Relaxed surfaces of GeAs (C2/c)

Miller indices refer to the conventional cell with roughly a = 17.2 Å, b = 14.5 Å, c = 16.0 Å, beta = 104.7°. A slab's termination, or an adsorbate's site, needn't be the most stable one. Unless it was free, the lattice is the bulk crystal's, which may come from another functional.

A (001) slab (36 As and 36 Ge atoms), relaxed in r2SCAN:
72
Lattice="11.2406 0 0 -1.9176 11.0758 0 0 0 26.6525" pbc="T T F"
As 0.533 7.762 6.96
As 4.282 7.763 6.963
As 8.024 7.766 6.966
As 0.569 0.159 7.646
As 4.32 0.158 7.641
As 2.415 4.317 7.617
As 6.163 4.324 7.624
As 9.903 4.318 7.619
As 8.069 0.166 7.653
Ge 2.407 6.706 8.13
Ge 6.154 6.711 8.14
Ge 9.9 6.707 8.13
Ge 0.528 9.803 8.316
Ge 4.278 9.806 8.318
Ge 8.021 9.805 8.327
Ge 0.541 3.882 9.145
Ge 4.29 3.883 9.148
Ge 8.035 3.885 9.155
Ge 0.564 1.496 9.739
Ge 4.316 1.495 9.735
Ge 8.058 1.497 9.751
Ge 2.403 6.642 10.583
Ge 9.897 6.645 10.582
Ge 6.151 6.65 10.594
Ge 0.525 9.749 10.768
Ge 4.278 9.749 10.769
Ge 8.015 9.748 10.783
As 0.529 5.206 11.25
As 2.445 1.067 11.266
As 6.183 1.063 11.277
As 9.939 1.067 11.28
As 4.277 5.207 11.254
As 8.026 5.212 11.258
As -1.344 8.687 11.941
As 2.401 8.691 11.929
As 6.141 8.692 11.958
As 1.444 3.185 14.694
As 0.798 6.884 14.711
As 0.163 10.575 14.724
As 9.568 0.753 15.399
As 5.16 1.925 15.375
As 8.933 4.448 15.394
As 4.523 5.626 15.373
As 8.289 8.135 15.403
As 3.884 9.317 15.387
Ge 2.803 1.529 15.883
Ge 2.164 5.211 15.87
Ge 1.526 8.907 15.885
Ge 10.671 2.846 16.058
Ge 10.026 6.536 16.07
Ge 9.384 10.227 16.07
Ge 5.904 0.158 16.918
Ge 5.268 3.846 16.902
Ge 4.627 7.538 16.914
Ge 8.262 0.54 17.505
Ge 7.624 4.231 17.497
Ge 6.983 7.921 17.508
Ge 2.859 1.538 18.334
Ge 2.219 5.227 18.325
Ge 1.579 8.919 18.336
Ge 10.73 2.859 18.512
Ge 10.087 6.549 18.523
Ge 9.447 10.242 18.523
As 8.376 2.461 19.028
As 3.954 3.629 19
As 7.732 6.145 19.033
As 3.309 7.314 19.006
As 7.091 9.842 19.035
As 2.669 11.01 19.011
As 0.845 1.194 19.689
As 0.21 4.882 19.687
As -0.434 8.575 19.692
